Relaxed structures: I4/mcm Co2B(101) on Pnma Sb2Se3(100)

3 cells of Co2B(101) on 1 of Sb2Se3(100), with [1-1-1] along [010]; the film is strained by +1.7% and −4.6% in the plane and +1.6% along its normal. The learned potential PET-MAD placed the film on the substrate, for up to three pairs of terminations. DFT then relaxed up to 6 Å on each side of the interface, with the rest of the substrate held and the rest of the film rigid, and the same atoms of each slab alone.

The strained slab of I4/mcm Co2B(101) alone (21 B and 42 Co atoms), relaxed in r2SCAN+rVV10:
63
Lattice="3.9915 0 0 0 11.6356 0 0 0 24" pbc="T T F"
Co 3.57 3.564 6.894
Co 0.908 7.437 6.892
Co 2.238 11.318 6.893
B 1.574 3.08 7.192
B 2.906 6.962 7.192
B 0.245 10.838 7.191
Co 0.38 1.269 7.335
Co 1.713 5.146 7.335
Co 3.042 9.027 7.334
Co 2.425 1.775 8.476
Co 3.759 5.652 8.473
Co 1.096 9.531 8.475
B 2.61 3.858 8.693
B 3.941 7.738 8.691
B 1.28 11.617 8.692
Co 0.615 3.365 9.027
Co 1.945 7.244 9.025
Co 3.277 11.123 9.025
Co 0.471 1.308 10.107
Co 1.804 5.187 10.107
Co 3.133 9.066 10.106
B 2.453 0.835 10.389
B 3.785 4.713 10.389
B 1.123 8.592 10.389
Co 2.657 2.905 10.617
Co 3.988 6.783 10.616
Co 1.327 10.662 10.616
Co 0.722 3.466 11.734
Co 2.052 7.344 11.734
Co 3.383 11.223 11.734
B 3.583 1.661 12
B 0.922 5.54 12
B 2.252 9.419 12
Co 1.555 1.164 12.266
Co 2.886 5.043 12.266
Co 0.225 8.921 12.266
Co 2.755 2.987 13.365
Co 0.094 6.866 13.365
Co 1.425 10.745 13.365
B 0.728 2.49 13.631
B 2.058 6.369 13.631
B 3.389 10.247 13.631
Co 3.589 0.686 13.897
Co 0.928 4.564 13.897
Co 2.258 8.443 13.897
Co 1.665 1.244 14.996
Co 2.995 5.123 14.996
Co 0.335 9.001 14.996
B 1.865 3.318 15.262
B 3.195 7.197 15.262
B 0.534 11.075 15.262
Co 3.829 2.821 15.528
Co 1.168 6.699 15.528
Co 2.498 10.578 15.528
Co 3.698 0.766 16.628
Co 1.037 4.644 16.628
Co 2.368 8.523 16.628
B 1.671 0.268 16.894
B 3.002 4.147 16.894
B 0.34 8.025 16.894
Co 1.871 2.343 17.16
Co 3.201 6.221 17.16
Co 0.54 10.1 17.16
